Relaxed structures from a DFT study of gaseous SiFClBrI; name: bromochlorofluoroiodosilane

They can include metastable forms and fragments. An ion may have rearranged or come apart. Learned potentials proposed many of the starting structures.

The neutral form of SiFClBrI (1 Br, 1 Cl, 1 F, 1 I and 1 Si atoms, singlet), relaxed in ωB97X-D3(BJ):
5
pbc="F F F"
Si -0.014 0.105 -0.026
F -0.156 1.274 -1.085
Cl -1.133 0.586 1.583
Br 2.083 -0.043 0.542
I -0.78 -1.922 -1.014

The cation of SiFClBrI (1 Br, 1 Cl, 1 F, 1 I and 1 Si atoms, charge +1, doublet), relaxed in ωB97X-D3(BJ):
5
pbc="F F F"
Si -0.108 0.284 0.039
F -0.36 1.342 -1.077
Cl -1.101 0.617 1.702
Br 1.991 -0.273 0.23
I -0.423 -1.97 -0.894

The anion of SiFClBrI (1 Br, 1 Cl, 1 F, 1 I and 1 Si atoms, charge -1, doublet), relaxed in ωB97X-D3(BJ):
5
pbc="F F F"
Si 0.179 -0.15 -0.004
F -0.003 1.011 -1.12
Cl -1.082 0.52 1.547
Br 2.31 0.57 0.809
I -1.404 -1.951 -1.232
